Relaxed surfaces of Ba3Ru2O7 (I4/mmm)

Miller indices refer to the conventional cell with roughly a = 4.1 Å, c = 21.5 Å. A slab's termination, or an adsorbate's site, needn't be the most stable one. Unless it was free, the lattice is the bulk crystal's, which may come from another functional.

A (213) slab (18 Ba, 42 O and 12 Ru atoms, net moment 24 μB), relaxed in r2SCAN with the first 29 atoms held:
72
Lattice="9.0157 0 0 -0.9016 10.952 0 0 0 26.7753" pbc="T T F"
O 2.705 9.666 11.395
Ru 7.213 9.669 11.394
O 4.508 4.996 11.654
Ba 1.803 0.891 11.77
O 7.213 7.737 11.886
O 0 3.067 12.146
Ru 4.508 3.065 12.147
O 5.409 9.888 12.268
O 4.508 1.113 12.644
Ba 7.213 5.106 12.557
Ba 0.902 8.073 12.731
O 2.705 3.29 13.019
Ru 3.606 10.114 13.141
O 8.114 10.111 13.142
O 0.902 5.442 13.401
Ba 7.213 1.336 13.517
O 3.606 8.182 13.633
Ru 0.902 3.51 13.894
O 5.409 3.513 13.893
O 1.803 10.334 14.015
Ba 3.606 5.551 14.304
O 0.902 1.559 14.391
Ba 6.311 8.518 14.478
O 8.114 3.735 14.767
Ru 0 10.559 14.888
O 4.508 10.556 14.889
O 6.311 5.887 15.149
Ba 3.606 1.781 15.265
O 0 8.627 15.381
O 0.665 8.87 8.074
O 2.972 3.989 8.348
Ba 8.965 0.008 8.358
O 7.021 2.116 8.784
O 3.422 9.039 8.848
Ru 2.512 2.361 8.968
Ba 5.542 4.109 9.072
O 2.519 0.309 9.192
O 0.658 2.355 9.196
Ba 8.226 7.203 9.303
Ru 1.751 9.22 9.536
O 6.431 9.197 9.686
Ba 5.409 0.299 9.965
O 8.034 4.599 9.966
O 1.675 7.341 10.21
O 3.899 2.456 10.301
Ru 8.056 2.634 10.347
O -0.036 9.484 10.611
Ba 1.737 4.764 10.813
O 8.123 0.673 10.865
Ba 4.445 7.703 10.914
O 6.34 2.874 11.358
O 1.797 3.936 15.589
Ru 6.328 3.944 15.684
O 7.239 10.768 15.826
Ba 0.097 5.932 16.06
O 6.408 1.983 16.169
Ba 2.872 8.866 16.289
O 4.586 4.175 16.498
Ru 6.34 0.035 16.729
O 1.529 0.283 16.755
O 2.93 6.25 16.926
Ba -0.055 2.427 17.06
O 5.595 8.996 17.143
O 7.211 4.528 17.268
Ru 2.741 4.328 17.453
Ba 5.403 6.316 17.735
Ba -0.761 9.394 17.808
O 4.907 0.314 17.922
O 2.841 2.426 17.881
Ru 3.01 0.489 18.072
O 1.109 4.614 18.21
O 1.729 9.7 18.547
